Relaxed structures from a DFT study of these cases:
- CaGeO3 (Pnma)
- perovskite CaGeO3; stress-free
- ilmenite-type CaGeO3; stress-free
- 4H hexagonal CaGeO3; stress-free
- defect-pyrochlore CaGeO3; stress-free

They can include metastable forms, forms that only their symmetry keeps from distorting, and reference structures, such as a clean host or a free molecule. Many lattices were held, and may come from another functional. Learned potentials proposed many of the starting structures, and made any amorphous part.

A crystal, started in the perovskite structure (CaGeO3), relaxed in PBEsol with the lattice free:
{"group": "Pnma", "cell": {"a": 5.303, "b": 7.451, "c": 5.258}, "sites": [["Ca", "4c", 0.041, 0.75, 0.5088], ["Ge", "4a", 0, 0, 0], ["O", "4c", 0.0152, 0.25, 0.926], ["O", "8d", 0.2116, 0.0385, 0.2897]]}

A crystal, started in the perovskite structure (CaGeO3), relaxed in r2SCAN+rVV10 with the lattice free:
{"group": "Pnma", "cell": {"a": 5.278, "b": 7.438, "c": 5.252}, "sites": [["Ca", "4c", 0.0359, 0.75, 0.5072], ["Ge", "4a", 0, 0, 0], ["O", "4c", 0.012, 0.25, 0.9311], ["O", "8d", 0.2136, 0.0358, 0.2873]]}

A crystal, started in the perovskite structure (CaGeO3), relaxed in LDA with the lattice free:
{"group": "Pnma", "cell": {"a": 5.252, "b": 7.374, "c": 5.202}, "sites": [["Ca", "4c", 0.0422, 0.75, 0.5092], ["Ge", "4a", 0, 0, 0], ["O", "4c", 0.015, 0.25, 0.9255], ["O", "8d", 0.2112, 0.0388, 0.29]]}

A crystal, started in the ilmenite structure (CaGeO3), relaxed in PBEsol with the lattice free:
{"group": "R-3", "cell": {"a": 5.156, "c": 15.068}, "sites": [["Ca", "6c", 0, 0, 0.365], ["Ge", "6c", 0, 0, 0.1588], ["O", "18f", 0.0106, 0.6127, 0.4279]]}

A crystal, started in the ilmenite structure (CaGeO3), loosely relaxed in r2SCAN+rVV10 with the lattice free:
{"group": "R-3", "cell": {"a": 5.142, "c": 15.066}, "sites": [["Ca", "6c", 0, 0, 0.3647], ["Ge", "6c", 0, 0, 0.1589], ["O", "18f", 0.01, 0.612, 0.4282]]}

A crystal, started in the ilmenite structure (CaGeO3), loosely relaxed in LDA with the lattice free:
{"group": "R-3", "cell": {"a": 5.108, "c": 14.888}, "sites": [["Ca", "6c", 0, 0, 0.3642], ["Ge", "6c", 0, 0, 0.1586], ["O", "18f", 0.0109, 0.6132, 0.4276]]}

A crystal, started in the hexagonal perovskite structure (CaGeO3), relaxed in PBEsol with the lattice free:
{"group": "P31c", "cell": {"a": 5.359, "c": 9.133}, "sites": [["Ca", "2a", 0, 0, 0.4244], ["Ca", "2b", "1/3", "2/3", 0.7279], ["Ge", "2b", "1/3", "2/3", 0.115], ["Ge", "2b", "1/3", "2/3", 0.397], ["O", "6c", 0.0042, 0.4146, 0.5117], ["O", "6c", 0.1098, 0.7412, 0.2607]]}

A crystal, started in the hexagonal perovskite structure (CaGeO3), loosely relaxed in r2SCAN+rVV10 with the lattice free:
{"group": "P31c", "cell": {"a": 5.347, "c": 9.072}, "sites": [["Ca", "2a", 0, 0, 0.43], ["Ca", "2b", "1/3", "2/3", 0.7331], ["Ge", "2b", "1/3", "2/3", 0.1149], ["Ge", "2b", "1/3", "2/3", 0.3966], ["O", "6c", 0.0025, 0.4199, 0.5095], ["O", "6c", 0.1139, 0.7469, 0.2594]]}

A crystal, started in the hexagonal perovskite structure (CaGeO3), loosely relaxed in LDA with the lattice free:
{"group": "P31c", "cell": {"a": 5.301, "c": 9.048}, "sites": [["Ca", "2a", 0, 0, 0.4242], ["Ca", "2b", "1/3", "2/3", 0.728], ["Ge", "2b", "1/3", "2/3", 0.115], ["Ge", "2b", "1/3", "2/3", 0.3975], ["O", "6c", 0.0043, 0.4147, 0.5116], ["O", "6c", 0.1095, 0.7419, 0.2606]]}

A crystal, started in the pyrochlore structure (CaGeO3), relaxed in PBEsol with the lattice free:
{"group": "Fd-3m", "origin": 2, "cell": {"a": 9.81}, "sites": [["Ca", "16d", 0, 0, 0.5], ["Ge", "16c", 0, 0, 0], ["O", "48f", 0.0809, 0.375, 0.375]]}

A crystal, started in the pyrochlore structure (CaGeO3), loosely relaxed in r2SCAN+rVV10 with the lattice free:
{"group": "Fd-3m", "origin": 2, "cell": {"a": 9.792}, "sites": [["Ca", "16d", 0, 0, 0.5], ["Ge", "16c", 0, 0, 0], ["O", "48f", 0.0798, 0.375, 0.375]]}

A crystal, started in the pyrochlore structure (CaGeO3), loosely relaxed in LDA with the lattice free:
{"group": "Fd-3m", "origin": 2, "cell": {"a": 9.716}, "sites": [["Ca", "16d", 0, 0, 0.5], ["Ge", "16c", 0, 0, 0], ["O", "48f", 0.081, 0.375, 0.375]]}
